Relaxed structures: Fm-3m NbN(100) on Amm2 KNbO3(010)

9 cells of NbN(100) on 4 of KNbO3(010), with [01-2] along [20-1]; the film is strained by +4.7% and −1.0% in the plane and −0.4% along its normal. The learned potential PET-MAD placed the film on the substrate, for up to three pairs of terminations. DFT then relaxed up to 6 Å on each side of the interface, with the rest of the substrate held and the rest of the film rigid, and the same atoms of each slab alone.

The interface (28 K, 54 N, 82 Nb and 84 O atoms), relaxed in r2SCAN+rVV10:
248
Lattice="7.9309 5.7014 0 -7.9309 5.7014 0 0 0 46.08" pbc="T T F"
O -1.982 1.568 6.651
O 1.984 1.568 6.651
O -1.982 7.27 6.651
O 1.984 7.27 6.651
K 0.002 0.03 7.617
K -3.964 5.731 7.617
K 0.002 5.731 7.617
K 3.967 5.731 7.617
O -3.966 3.104 7.907
O 0 3.104 7.907
O 3.965 3.104 7.907
O 0 8.806 7.907
Nb -1.983 2.7 8.006
Nb 1.982 2.7 8.006
Nb -1.983 8.402 8.006
Nb 1.982 8.402 8.006
O -5.948 4.515 9.236
O -1.983 4.515 9.236
O 1.983 4.515 9.236
O 5.948 4.515 9.236
O -1.983 1.567 9.439
O 1.982 1.567 9.439
O -1.984 7.269 9.439
O 1.982 7.269 9.439
O -0.001 0.091 10.777
K -3.962 2.858 10.801
K 0.003 2.858 10.801
K 3.969 2.858 10.801
Nb -5.934 5.601 10.753
Nb -1.968 5.601 10.753
Nb 1.997 5.601 10.753
Nb 5.963 5.601 10.753
O -3.967 5.793 10.777
O -0.002 5.793 10.777
O 3.964 5.793 10.777
K 0.003 8.559 10.801
O -1.983 1.504 12.194
O 1.983 1.504 12.194
O -5.948 4.355 12.169
O -1.983 4.355 12.169
O 1.983 4.355 12.169
O 5.948 4.355 12.169
O -1.983 7.205 12.194
O 1.983 7.205 12.194
Nb -1.983 2.756 13.602
Nb 1.983 2.756 13.602
O -3.965 2.938 13.602
O 0 2.938 13.602
O 3.965 2.938 13.602
K -3.965 5.684 13.602
K 0 5.684 13.602
K 3.965 5.684 13.602
Nb -1.983 8.457 13.602
Nb 1.983 8.457 13.602
O 0 8.639 13.602
K 0 11.385 13.602
O -1.983 1.504 15.01
O 1.983 1.504 15.01
O -5.948 4.355 15.036
O -1.983 4.355 15.036
O 1.983 4.355 15.036
O 5.948 4.355 15.036
O -1.983 7.205 15.01
O 1.983 7.205 15.01
O 0 0.087 16.444
K 0 2.833 16.444
Nb -5.948 5.606 16.444
Nb -1.983 5.606 16.444
Nb 1.983 5.606 16.444
Nb 5.948 5.606 16.444
O -3.965 5.788 16.444
O 0 5.788 16.444
O 3.965 5.788 16.444
K -3.965 8.534 16.444
K 0 8.534 16.444
K 3.965 8.534 16.444
O -1.983 1.504 17.877
O 1.983 1.504 17.877
O -5.948 4.355 17.852
O -1.983 4.355 17.852
O 1.983 4.355 17.852
O 5.948 4.355 17.852
O -1.983 7.205 17.877
O 1.983 7.205 17.877
Nb -1.983 2.756 19.285
Nb 1.983 2.756 19.285
O -3.965 2.938 19.285
O 0 2.938 19.285
O 3.965 2.938 19.285
K -3.965 5.684 19.285
K 0 5.684 19.285
K 3.965 5.684 19.285
Nb -1.983 8.457 19.285
Nb 1.983 8.457 19.285
O 0 8.639 19.285
K 0 11.385 19.285
O 1.986 1.446 20.713
O -1.984 1.462 20.714
O -1.986 7.148 20.709
O 1.995 7.159 20.726
O -5.954 4.306 20.818
O -1.99 4.315 20.811
O 1.991 4.321 20.822
O 5.952 4.316 20.809
K -3.98 2.892 22.081
K -0.026 2.881 22.054
K 3.98 2.874 22.061
Nb 5.958 5.645 22.115
Nb -5.95 5.657 22.106
Nb -1.988 5.678 22.09
Nb 1.977 5.698 22.079
K 0.011 8.597 22.081
O -0.003 0.145 22.199
O -3.986 5.793 22.23
O 0.013 5.777 22.203
O 3.988 5.802 22.231
O 1.954 1.624 23.516
O -2.045 1.684 23.53
O -1.9 7.34 23.461
O 1.964 7.409 23.551
O 6.09 4.493 23.703
O -6.011 4.454 23.764
O -2.035 4.521 23.753
O 2.016 4.602 23.752
Nb 1.953 2.951 24.755
Nb -2.013 2.9 24.867
O 4.067 3.215 24.87
Nb -2.019 8.481 24.87
K -4.086 5.823 25.047
K 4.03 5.86 25.044
Nb 1.942 8.528 24.975
K -0.016 0.129 25.065
O 0.021 3.168 25.08
K -0.053 5.832 25.075
O -4.004 3.152 25.373
O -0.025 8.808 25.435
O 1.977 7.016 26.189
O -2.14 7.104 26.178
O -1.812 1.62 26.252
O 2.35 2.033 26.311
N 1.689 9.238 27.935
N -4.418 5.843 28.012
N -1.922 3.903 28.143
N 6.973 5.201 28.067
Nb -1.611 1.571 28.223
N 0.602 2.017 28.248
N 2.332 4.59 28.242
Nb -2.447 6.579 28.192
Nb 1.849 7.059 28.18
N -2.892 8.595 28.234
Nb -0.415 8.816 28.249
Nb 2.835 2.311 28.259
Nb -4.04 3.572 28.302
Nb -6.59 5.687 28.347
N -0.242 6.581 28.265
N 4.121 7.116 28.264
Nb 0.258 4.069 28.401
Nb 4.724 5.015 28.433
Nb 1.465 9.006 30.2
Nb -2.085 3.962 30.342
Nb 6.726 5.352 30.282
Nb -4.54 5.911 30.266
N -0.762 8.871 30.35
N -1.473 1.836 30.411
Nb 0.723 2.257 30.407
N 2.913 2.396 30.443
N -4.31 3.681 30.401
N 0.088 4.453 30.432
Nb 2.316 4.534 30.41
N -6.856 5.615 30.371
N -2.33 6.11 30.378
N 2.017 6.81 30.357
Nb -2.87 8.282 30.413
N 4.542 4.892 30.46
Nb -0.201 6.696 30.48
Nb 4.234 7.213 30.485
N 6.928 5.136 32.514
N -4.746 6.09 32.512
Nb 1.773 6.966 32.528
N 1.619 9.087 32.458
Nb -1.644 1.602 32.578
N 0.586 1.981 32.583
Nb 2.702 2.644 32.586
Nb -4.13 3.907 32.607
N -1.905 3.898 32.566
Nb 0.376 4.225 32.603
N 2.5 4.873 32.573
Nb 4.719 5.147 32.615
Nb -6.768 5.439 32.649
Nb -2.571 6.085 32.599
N -0.35 6.355 32.629
N 4.031 7.317 32.628
N -2.882 8.441 32.607
Nb -0.58 8.621 32.571
N -1.587 1.804 34.739
Nb 0.616 2.12 34.739
N 2.819 2.437 34.739
N -4.231 3.704 34.739
Nb -2.027 4.021 34.739
N 0.176 4.337 34.739
Nb 2.379 4.654 34.739
N 4.582 4.971 34.739
Nb 6.785 5.288 34.739
N -6.874 5.604 34.739
Nb -4.671 5.921 34.739
N -2.468 6.238 34.739
Nb -0.265 6.555 34.739
N 1.938 6.871 34.739
Nb 4.141 7.188 34.739
Nb -2.909 8.455 34.739
N -0.706 8.772 34.739
Nb 1.497 9.089 34.739
N 0.618 2.129 36.893
N -2.025 4.029 36.893
N 2.381 4.663 36.893
N 6.787 5.297 36.893
N -4.669 5.93 36.893
N -0.263 6.563 36.893
N 4.143 7.197 36.893
N -2.907 8.464 36.893
N 1.499 9.097 36.893
Nb -1.585 1.813 37.057
Nb 2.821 2.447 37.057
Nb -4.228 3.714 37.057
Nb 0.178 4.348 37.057
Nb 4.584 4.981 37.057
Nb -6.872 5.614 37.057
Nb -2.466 6.248 37.057
Nb 1.94 6.881 37.057
Nb -0.703 8.782 37.057
Nb 0.617 2.13 38.977
Nb -2.026 4.03 38.977
Nb 2.38 4.664 38.977
Nb 6.786 5.297 38.977
Nb -4.67 5.931 38.977
Nb -0.264 6.564 38.977
Nb 4.142 7.198 38.977
Nb -2.908 8.465 38.977
Nb 1.498 9.098 38.977
N -1.584 1.812 39.241
N 2.822 2.445 39.241
N -4.228 3.712 39.241
N 0.178 4.345 39.241
N 4.585 4.979 39.241
N -6.871 5.612 39.241
N -2.465 6.246 39.241
N 1.941 6.879 39.241
N -0.703 8.78 39.241

The strained slab of Fm-3m NbN(100) alone (54 N and 54 Nb atoms), relaxed in r2SCAN+rVV10:
108
Lattice="7.9309 5.7014 0 -7.9309 5.7014 0 0 0 25.6" pbc="T T F"
N 0.433 2.553 7.116
N 6.689 5.615 7.145
N 2.261 5.009 7.223
N -4.821 6.332 7.198
N 4.055 7.574 7.228
N -3.107 8.888 7.156
N -0.367 6.929 7.266
N 1.408 9.396 7.35
N -2.144 4.367 7.365
Nb -1.694 2.075 7.495
Nb 2.597 2.847 7.467
Nb -0.055 4.784 7.533
Nb 4.481 5.371 7.502
Nb -7.063 6.136 7.49
Nb -2.634 6.78 7.514
Nb 1.95 7.182 7.526
Nb -0.916 9.141 7.514
Nb -4.411 4.196 7.556
Nb 0.614 2.312 9.38
Nb 6.78 5.515 9.435
Nb -2.887 8.671 9.398
N -1.657 2.07 9.546
N 2.792 2.735 9.523
Nb 2.427 5.033 9.506
Nb -4.737 6.084 9.452
Nb -0.387 6.676 9.502
Nb 4.04 7.345 9.498
Nb 1.555 9.389 9.531
N -4.164 3.902 9.609
Nb -1.963 4.344 9.599
N 0.262 4.518 9.567
N 4.626 5.161 9.572
N -6.916 5.848 9.604
N -2.582 6.484 9.628
N 1.784 7.192 9.606
N -0.687 8.993 9.589
N 0.55 2.448 11.624
N -3.09 8.847 11.624
N -2.238 4.435 11.75
Nb -0.008 4.583 11.725
N 2.211 5.05 11.687
N 6.651 5.646 11.661
N -4.787 6.252 11.685
N -0.335 6.836 11.72
N 4.093 7.532 11.694
N 1.252 9.503 11.706
Nb -1.642 2.267 11.781
Nb 2.688 2.867 11.804
Nb -4.468 4.011 11.783
Nb 4.413 5.328 11.776
Nb -7.061 6.008 11.837
Nb -2.633 6.709 11.838
Nb 1.842 7.358 11.802
Nb -0.93 9.126 11.813
N -1.487 1.929 13.89
Nb 0.716 2.246 13.89
N 2.919 2.563 13.89
N -4.131 3.83 13.89
Nb -1.928 4.146 13.89
N 0.275 4.463 13.89
Nb 2.478 4.78 13.89
N 4.681 5.097 13.89
Nb 6.884 5.413 13.89
N -6.774 5.73 13.89
Nb -4.571 6.047 13.89
N -2.368 6.364 13.89
Nb -0.165 6.68 13.89
N 2.038 6.997 13.89
Nb 4.241 7.314 13.89
Nb -2.809 8.581 13.89
N -0.606 8.898 13.89
Nb 1.597 9.214 13.89
N 0.718 2.255 16.043
N -1.926 4.155 16.043
N 2.48 4.789 16.043
N 6.886 5.422 16.043
N -4.569 6.056 16.043
N -0.163 6.689 16.043
N 4.243 7.323 16.043
N -2.807 8.59 16.043
N 1.599 9.223 16.043
Nb -1.485 1.939 16.207
Nb 2.921 2.573 16.207
Nb -4.128 3.84 16.207
Nb 0.278 4.473 16.207
Nb 4.684 5.107 16.207
Nb -6.772 5.74 16.207
Nb -2.366 6.374 16.207
Nb 2.04 7.007 16.207
Nb -0.604 8.908 16.207
Nb 0.717 2.256 18.127
Nb -1.927 4.156 18.127
Nb 2.479 4.79 18.127
Nb 6.885 5.423 18.127
Nb -4.57 6.056 18.127
Nb -0.164 6.69 18.127
Nb 4.242 7.323 18.127
Nb -2.808 8.59 18.127
Nb 1.598 9.224 18.127
N -1.484 1.937 18.391
N 2.922 2.571 18.391
N -4.128 3.838 18.391
N 0.278 4.471 18.391
N 4.684 5.105 18.391
N -6.771 5.738 18.391
N -2.365 6.372 18.391
N 2.041 7.005 18.391
N -0.603 8.905 18.391
